Relaxed structures from a DFT study of Hdmap adsorbed on Ni(111)

They can include metastable forms and reference structures, such as a clean host or a free molecule. Learned potentials proposed many of the starting structures, and made any amorphous part.

A slab (C5H13NNi64O, net moment 39.5 μB), relaxed in rev-vdW-DF2 with the first 32 atoms held:
84
Lattice="9.8909 0 0 -4.9455 8.5658 0 0 0 25" pbc="T T F"
Ni 0 0 6
Ni 2.473 0 6
Ni 4.946 0 6
Ni 7.418 0 6
Ni -1.236 2.141 6
Ni 1.236 2.141 6
Ni 3.709 2.141 6
Ni 6.182 2.141 6
Ni -2.473 4.283 6
Ni 0 4.283 6
Ni 2.473 4.283 6
Ni 4.946 4.283 6
Ni -3.709 6.424 6
Ni -1.236 6.424 6
Ni 1.236 6.424 6
Ni 3.709 6.424 6
Ni 0 1.428 8.019
Ni 2.473 1.428 8.019
Ni 4.946 1.428 8.019
Ni 7.418 1.428 8.019
Ni -1.236 3.569 8.019
Ni 1.236 3.569 8.019
Ni 3.709 3.569 8.019
Ni 6.182 3.569 8.019
Ni -2.473 5.71 8.019
Ni 0 5.71 8.019
Ni 2.473 5.71 8.019
Ni 4.946 5.71 8.019
Ni -3.709 7.852 8.019
Ni -1.236 7.852 8.019
Ni 1.236 7.852 8.019
Ni 3.709 7.852 8.019
Ni 3.713 0.714 10.023
Ni 6.192 0.711 10.021
Ni -0.005 2.846 10.043
Ni 7.432 2.844 10.038
Ni 2.475 2.851 10.024
Ni 4.949 2.856 10.021
Ni -1.232 4.993 10.019
Ni 1.244 4.992 10.026
Ni 3.716 4.997 10.027
Ni 6.179 4.995 10.014
Ni -2.468 7.136 10.018
Ni 0.006 7.137 10.028
Ni 2.479 7.137 10.021
Ni 1.224 0.701 10.062
Ni 8.678 0.712 10.095
Ni 4.947 7.159 10.064
Ni 3.716 2.141 12.028
Ni 6.16 2.138 12
Ni 1.264 2.15 12.006
Ni -2.479 4.302 11.998
Ni 0.011 4.299 12.01
Ni 2.48 4.281 12.031
Ni 4.949 4.279 12.03
Ni -3.696 6.404 11.998
Ni -1.224 6.42 12.019
Ni 1.238 6.419 12.028
Ni 3.702 6.409 12.014
Ni 2.453 8.545 12.007
Ni -2.443 8.561 12
Ni 0.003 8.561 12.028
Ni -1.227 2.151 12.109
Ni -4.928 8.546 12.281
O 8.307 2.224 14.177
H 7.679 2.979 14.226
H 1.204 1.753 14.345
H -3.822 6.622 14.397
H -2.725 8.034 14.454
N -4.799 8.506 14.479
H 0.385 4.028 14.711
H 3.741 6.91 14.71
C -3.668 7.619 14.841
H 2.987 8.52 14.794
C 0.476 1.284 15.037
C 3.868 7.936 15.085
C -0.678 2.237 15.307
C -0.156 3.637 15.589
H -0.986 4.323 15.819
H -3.601 7.524 15.944
H 0.99 1.151 16.012
H 8.63 1.871 16.173
H 3.958 7.907 16.191
H 0.528 3.628 16.452

A slab (C5H13NNi64O, net moment 39.4 μB), relaxed in rev-vdW-DF2 with the first 32 atoms held:
84
Lattice="9.8909 0 0 -4.9455 8.5658 0 0 0 25" pbc="T T F"
Ni 0 0 6
Ni 2.473 0 6
Ni 4.946 0 6
Ni 7.418 0 6
Ni -1.236 2.141 6
Ni 1.236 2.141 6
Ni 3.709 2.141 6
Ni 6.182 2.141 6
Ni -2.473 4.283 6
Ni 0 4.283 6
Ni 2.473 4.283 6
Ni 4.946 4.283 6
Ni -3.709 6.424 6
Ni -1.236 6.424 6
Ni 1.236 6.424 6
Ni 3.709 6.424 6
Ni 0 1.428 8.019
Ni 2.473 1.428 8.019
Ni 4.946 1.428 8.019
Ni 7.418 1.428 8.019
Ni -1.236 3.569 8.019
Ni 1.236 3.569 8.019
Ni 3.709 3.569 8.019
Ni 6.182 3.569 8.019
Ni -2.473 5.71 8.019
Ni 0 5.71 8.019
Ni 2.473 5.71 8.019
Ni 4.946 5.71 8.019
Ni -3.709 7.852 8.019
Ni -1.236 7.852 8.019
Ni 1.236 7.852 8.019
Ni 3.709 7.852 8.019
Ni 3.71 0.714 10.027
Ni 6.19 0.713 10.027
Ni 2.476 2.849 10.028
Ni 7.424 2.848 10.025
Ni 0.004 2.851 10.023
Ni 4.949 2.853 10.028
Ni -1.234 4.993 10.025
Ni 1.244 4.993 10.027
Ni 3.716 4.996 10.027
Ni 6.182 4.996 10.023
Ni -2.469 7.137 10.021
Ni 0.004 7.138 10.028
Ni 2.478 7.136 10.022
Ni 1.221 0.7 10.07
Ni 8.676 0.7 10.069
Ni 4.949 7.158 10.067
Ni 3.715 2.142 12.032
Ni 6.178 2.14 12.024
Ni -1.238 2.152 12.014
Ni 1.251 2.152 12.014
Ni -2.473 4.285 12.017
Ni 0.007 4.29 12.015
Ni 2.478 4.28 12.031
Ni 4.949 4.278 12.03
Ni -3.695 6.408 12.005
Ni -1.226 6.42 12.02
Ni 1.235 6.42 12.023
Ni 3.703 6.41 12.009
Ni -2.451 8.564 12.01
Ni 0.004 8.564 12.031
Ni 2.458 8.56 12.011
Ni 0.006 0.002 12.315
H 8.51 2.189 13.96
H -3.73 6.699 14.398
H 3.823 6.695 14.508
N 4.977 8.463 14.456
H -2.799 8.222 14.553
H 2.866 8.207 14.624
H 1.04 1.709 14.74
H 0.176 3.968 14.711
C -3.712 7.694 14.87
C 3.791 7.709 14.938
C -1.026 2.184 15.032
C 0.141 1.221 15.148
H -1.461 4.283 15.324
C -0.602 3.599 15.401
H 7.009 2.264 15.654
O 7.794 1.727 15.862
H -3.703 7.571 15.971
H 3.804 7.645 16.042
H 0.309 1.03 16.229
H -0.218 3.628 16.432

A slab (C5H13NNi64O, net moment 39.5 μB), relaxed in rev-vdW-DF2 with the first 32 atoms held:
84
Lattice="9.8909 0 0 -4.9455 8.5658 0 0 0 25" pbc="T T F"
Ni 0 0 6
Ni 2.473 0 6
Ni 4.946 0 6
Ni 7.418 0 6
Ni -1.236 2.141 6
Ni 1.236 2.141 6
Ni 3.709 2.141 6
Ni 6.182 2.141 6
Ni -2.473 4.283 6
Ni 0 4.283 6
Ni 2.473 4.283 6
Ni 4.946 4.283 6
Ni -3.709 6.424 6
Ni -1.236 6.424 6
Ni 1.236 6.424 6
Ni 3.709 6.424 6
Ni 0 1.428 8.019
Ni 2.473 1.428 8.019
Ni 4.946 1.428 8.019
Ni 7.418 1.428 8.019
Ni -1.236 3.569 8.019
Ni 1.236 3.569 8.019
Ni 3.709 3.569 8.019
Ni 6.182 3.569 8.019
Ni -2.473 5.71 8.019
Ni 0 5.71 8.019
Ni 2.473 5.71 8.019
Ni 4.946 5.71 8.019
Ni -3.709 7.852 8.019
Ni -1.236 7.852 8.019
Ni 1.236 7.852 8.019
Ni 3.709 7.852 8.019
Ni 3.712 0.714 10.025
Ni 6.194 0.71 10.021
Ni 2.471 2.847 10.029
Ni 7.43 2.844 10.034
Ni 4.946 2.853 10.017
Ni -1.23 4.993 10.017
Ni 1.243 4.993 10.027
Ni 3.713 4.994 10.023
Ni 6.176 4.995 10.007
Ni -2.468 7.137 10.015
Ni 0.006 7.139 10.027
Ni 2.478 7.139 10.02
Ni 1.22 0.701 10.071
Ni 8.681 0.714 10.113
Ni -0.005 2.846 10.051
Ni 4.946 7.159 10.058
Ni 1.253 2.144 12.023
Ni 3.712 2.142 12.03
Ni 6.156 2.138 11.995
Ni -2.486 4.311 11.981
Ni 0.012 4.303 12.014
Ni 2.476 4.277 12.03
Ni 4.948 4.276 12.023
Ni -3.695 6.404 11.987
Ni -1.224 6.423 12.015
Ni 1.237 6.422 12.028
Ni 3.698 6.407 11.999
Ni 2.454 8.549 12.017
Ni -2.448 8.562 12.003
Ni 0.005 8.564 12.029
Ni -1.231 2.161 12.123
Ni 4.961 8.529 12.324
H 7.39 2.898 14.036
O 8.295 2.53 14.201
H -3.022 7.098 14.383
H 2.196 0.293 14.542
H 7.614 0.59 14.491
H 4.694 6.191 14.452
N 5.1 8.267 14.505
H 3.256 7.206 14.696
C -3.376 8.016 14.873
C 8.188 1.357 15.049
H 0.409 1.722 15.031
C 4.316 7.092 14.957
C -0.271 0.893 15.285
H -3.286 7.9 15.973
H 6.45 2.107 16.1
H 4.418 6.969 16.055
C 7.455 1.722 16.329
H -0.131 0.656 16.359
H 8.007 2.491 16.89
H 7.341 0.833 16.967

A slab (C5H13NNi64O, net moment 39.4 μB), relaxed in rev-vdW-DF2 with the first 32 atoms held:
84
Lattice="9.8909 0 0 -4.9455 8.5658 0 0 0 25" pbc="T T F"
Ni 0 0 6
Ni 2.473 0 6
Ni 4.946 0 6
Ni 7.418 0 6
Ni -1.236 2.141 6
Ni 1.236 2.141 6
Ni 3.709 2.141 6
Ni 6.182 2.141 6
Ni -2.473 4.283 6
Ni 0 4.283 6
Ni 2.473 4.283 6
Ni 4.946 4.283 6
Ni -3.709 6.424 6
Ni -1.236 6.424 6
Ni 1.236 6.424 6
Ni 3.709 6.424 6
Ni 0 1.428 8.019
Ni 2.473 1.428 8.019
Ni 4.946 1.428 8.019
Ni 7.418 1.428 8.019
Ni -1.236 3.569 8.019
Ni 1.236 3.569 8.019
Ni 3.709 3.569 8.019
Ni 6.182 3.569 8.019
Ni -2.473 5.71 8.019
Ni 0 5.71 8.019
Ni 2.473 5.71 8.019
Ni 4.946 5.71 8.019
Ni -3.709 7.852 8.019
Ni -1.236 7.852 8.019
Ni 1.236 7.852 8.019
Ni 3.709 7.852 8.019
Ni 1.24 0.711 10.024
Ni 6.186 0.711 10.024
Ni 8.66 0.713 10.03
Ni 0.007 2.853 10.025
Ni 7.419 2.853 10.026
Ni -1.232 4.995 10.022
Ni 1.241 4.99 10.021
Ni 3.714 4.995 10.024
Ni 6.186 4.992 10.026
Ni -2.467 7.139 10.025
Ni 0.002 7.14 10.024
Ni 2.477 7.136 10.028
Ni 4.951 7.135 10.032
Ni 3.712 0.732 10.07
Ni 2.495 2.841 10.069
Ni 4.931 2.841 10.07
Ni -1.232 2.14 12.03
Ni 1.222 2.131 12.01
Ni 6.205 2.138 12.012
Ni -2.466 4.282 12.022
Ni 0.001 4.282 12.018
Ni 2.472 4.299 12.005
Ni 4.952 4.298 12.01
Ni -3.705 6.423 12.031
Ni -1.237 6.417 12.014
Ni 1.244 6.418 12.017
Ni 3.713 6.428 12.032
Ni -2.484 8.555 12.014
Ni 0.016 8.556 12.014
Ni 2.487 8.56 12.025
Ni 4.945 8.561 12.033
Ni 3.714 2.137 12.316
H 0.193 8.532 13.955
H 2.471 3.975 14.402
N 3.69 2.235 14.459
H 4.81 4.025 14.51
H 1.572 2.435 14.554
H 5.795 2.533 14.632
H 2.716 0.406 14.747
H -1.327 6.728 14.725
C 2.473 2.979 14.873
C 4.861 3.013 14.941
C -0.154 8.533 15.029
C 3.609 0.91 15.152
H 0.322 6.443 15.32
C -0.548 7.112 15.405
H 1.705 8.481 15.643
O 5.86 0.445 15.849
H 2.46 3.099 15.974
H 4.843 3.081 16.046
H 3.441 1.097 16.232
H -0.921 7.078 16.441

A slab (C5H13NNi64O, net moment 39.4 μB), relaxed in rev-vdW-DF2 with the first 32 atoms held:
84
Lattice="9.8909 0 0 -4.9455 8.5658 0 0 0 25" pbc="T T F"
Ni 0 0 6
Ni 2.473 0 6
Ni 4.946 0 6
Ni 7.418 0 6
Ni -1.236 2.141 6
Ni 1.236 2.141 6
Ni 3.709 2.141 6
Ni 6.182 2.141 6
Ni -2.473 4.283 6
Ni 0 4.283 6
Ni 2.473 4.283 6
Ni 4.946 4.283 6
Ni -3.709 6.424 6
Ni -1.236 6.424 6
Ni 1.236 6.424 6
Ni 3.709 6.424 6
Ni 0 1.428 8.019
Ni 2.473 1.428 8.019
Ni 4.946 1.428 8.019
Ni 7.418 1.428 8.019
Ni -1.236 3.569 8.019
Ni 1.236 3.569 8.019
Ni 3.709 3.569 8.019
Ni 6.182 3.569 8.019
Ni -2.473 5.71 8.019
Ni 0 5.71 8.019
Ni 2.473 5.71 8.019
Ni 4.946 5.71 8.019
Ni -3.709 7.852 8.019
Ni -1.236 7.852 8.019
Ni 1.236 7.852 8.019
Ni 3.709 7.852 8.019
Ni 1.241 0.714 10.028
Ni 3.714 0.712 10.022
Ni 8.658 0.713 10.021
Ni 0.002 2.855 10.027
Ni 2.481 2.854 10.027
Ni -1.232 4.99 10.027
Ni 1.24 4.995 10.028
Ni 3.715 4.989 10.025
Ni 6.186 4.992 10.023
Ni -2.465 7.135 10.027
Ni 0.007 7.138 10.027
Ni 2.472 7.138 10.023
Ni 4.948 7.135 10.025
Ni 6.185 0.734 10.067
Ni 4.968 2.841 10.069
Ni 7.403 2.842 10.07
Ni -1.214 2.14 12.01
Ni 1.24 2.14 12.03
Ni 3.695 2.135 12.011
Ni -2.458 4.293 12.013
Ni 0.006 4.283 12.032
Ni 2.469 4.282 12.024
Ni 4.944 4.294 12.014
Ni -3.701 6.432 12.015
Ni -1.231 6.421 12.031
Ni 1.24 6.42 12.03
Ni 3.709 6.427 12.017
Ni 2.487 8.549 12.005
Ni -4.935 8.562 12.02
Ni -2.474 8.561 12.023
Ni -0.006 8.551 12.009
Ni 6.188 2.144 12.315
H 4.809 4.336 13.962
H 7.393 0.273 14.397
H 5.054 0.28 14.512
N 6.216 2.042 14.456
H 4.104 1.795 14.626
H 8.329 1.792 14.551
H 7.232 3.85 14.734
H -3.516 6.112 14.7
C 5.027 1.294 14.94
C 7.415 1.268 14.869
C 5.168 4.333 15.032
C 6.332 3.366 15.146
H 4.742 6.435 15.321
C 5.599 5.747 15.395
H 3.318 4.426 15.666
O 4.1 3.882 15.868
H 7.425 1.146 15.97
H 5.041 1.232 16.044
H 6.504 3.176 16.226
H 5.989 5.779 16.424
